Computed properties of HfTiBr3Cl3 (P-31m)

HfTiBr3Cl3 was derived from HfTiBr6 (P-31m; itself a constructed crystal) by making a 2 + 2 superlattice of Br and Cl (0001) planes.

The geometry is from r2SCAN+D3(BJ) (VASP, 450 eV cutoff) under symmetry constraints. Values from rev-vdW-DF2 (VASP) follow a separate relaxation.

Computing times, on virtual CPUs of a shared Intel Xeon server
Method | k-points | One run
r2SCAN+D3(BJ) (VASP) | 6×6×3 | not given
r2SCAN+D3(BJ) (GPAW) | 6×6×3 | 31 min on 8 CPUs
rev-vdW-DF2 (VASP) | 6×6×3 | not given
One run is the wall time to compute the 16-atom cell from scratch, at fixed geometry with those k-points, plus any analysis of its bands, orbitals and charges, which differs between methods.

In a related crystal, the spin moment per atom still moved on a denser k-mesh. r2SCAN+D3(BJ) tends to overstate a metal's moments. r2SCAN+D3(BJ) often misses the gap of magnetic compounds like this one. The formation energy's elemental references include the Br2 molecule. The density of states is a broadened average over interpolated bands, and can be 20% or more from the value at the Fermi level itself. Bulk HfTiBr3Cl3 (2 + 2 superlattice) was computed with parallel spins. At its relaxed geometry under rev-vdW-DF2, one antiparallel start ends within 15 meV per magnetic atom, so the true order is left open. That test may not hold for r2SCAN+D3(BJ), which finds much larger moments. The k-mesh alone can make changes of about 3% in the density of states, so its trend here is hardly resolved. A review of the runs doubts the spin moment per atom from rev-vdW-DF2 (VASP) and r2SCAN+D3(BJ) (VASP), as the k-mesh, or the interpolation on it, may be too coarse.

Formation energy (eV/atom): r2SCAN+D3(BJ) gives −1.860
Spin moment per atom (μB): r2SCAN+D3(BJ) gives 0.12, rev-vdW-DF2 gives 0.04
Volume per atom (Å³): r2SCAN+D3(BJ) gives 27.66
Density of states within 0.4 eV of E_F (states/eV per atom): r2SCAN+D3(BJ) gives 0.40, rev-vdW-DF2 gives 0.57

It has no band gap in r2SCAN+D3(BJ), and the states at the Fermi level are mainly Ti d. The hybrid HSE06+D3(BJ) in the program VASP has no result, as it failed a test of convergence. PBEsol+DMFT in the program w2dynamics has no result, as its Monte Carlo chains stayed in different states.

data_HfTiBr3Cl3
_symmetry_space_group_name_H-M 'P-31m'
_symmetry_Int_Tables_number 162
_cell_length_a 6.499
_cell_length_b 6.499
_cell_length_c 12.1
_cell_angle_alpha 90
_cell_angle_beta 90
_cell_angle_gamma 120
loop_
_atom_site_label
_atom_site_fract_x
_atom_site_fract_y
_atom_site_fract_z
Ti1 0 0 0
Ti2 0 0 0.5
Cl1 0 0.6939 0.118
Br1 0 0.323 0.3689
Hf1 0 0 0.2385